Relaxed point defects in LaZr4S8 (R-3m)

Each is one defect in a periodic cell, named by the atoms that it adds and removes. Nearby atoms may have rearranged, and its site needn't be the most stable one. Unless it was free, the lattice is the bulk crystal's, which may come from another functional.

One S vacancy (La4S31Zr16), relaxed in r2SCAN:
51
Lattice="-7.3027 -4.2162 6.8344 0 8.4324 6.8344 -7.3027 4.2162 -6.8344" pbc="T T T"
S -9.084 3.188 -4.839
S -5.521 3.188 -4.839
S -7.303 6.273 -4.839
S -7.303 2.156 1.737
S -9.087 5.246 1.737
S -5.518 5.246 1.737
S -10.793 2.201 1.757
S -3.812 2.201 1.757
S -7.303 8.247 1.757
S -9.151 -1.067 1.85
S -5.454 -1.067 1.85
S -12.802 5.257 1.85
S -1.803 5.257 1.85
S -10.953 8.459 1.85
S -3.652 8.459 1.85
Zr -12.461 1.238 3.144
Zr -2.145 1.238 3.144
Zr -7.303 10.172 3.144
Zr -7.303 4.216 3.308
Zr -9.003 1.094 3.36
Zr -5.602 1.094 3.36
Zr -10.856 4.305 3.36
Zr -3.749 4.305 3.36
Zr -9.156 7.25 3.36
Zr -5.449 7.25 3.36
S -10.989 0.019 4.813
S -3.617 0.019 4.813
S -12.781 3.123 4.813
S -1.825 3.123 4.813
S -9.095 9.507 4.813
S -5.511 9.507 4.813
S -7.303 -0.006 4.882
S -9.073 3.194 4.882
S -5.532 3.194 4.882
S -10.959 6.327 4.882
S -7.303 6.261 4.882
S -3.646 6.327 4.882
La -10.898 2.141 6.803
La -3.708 2.141 6.803
La -7.303 8.367 6.803
S -7.303 4.216 8.755
Zr -7.303 0.164 10.216
Zr -9.101 3.178 10.244
Zr -5.504 3.178 10.244
Zr -10.812 6.242 10.216
Zr -3.793 6.242 10.216
Zr -7.303 6.293 10.244
S -7.303 2.042 11.822
S -9.186 5.303 11.822
S -5.42 5.303 11.822
La -7.303 4.216 13.522
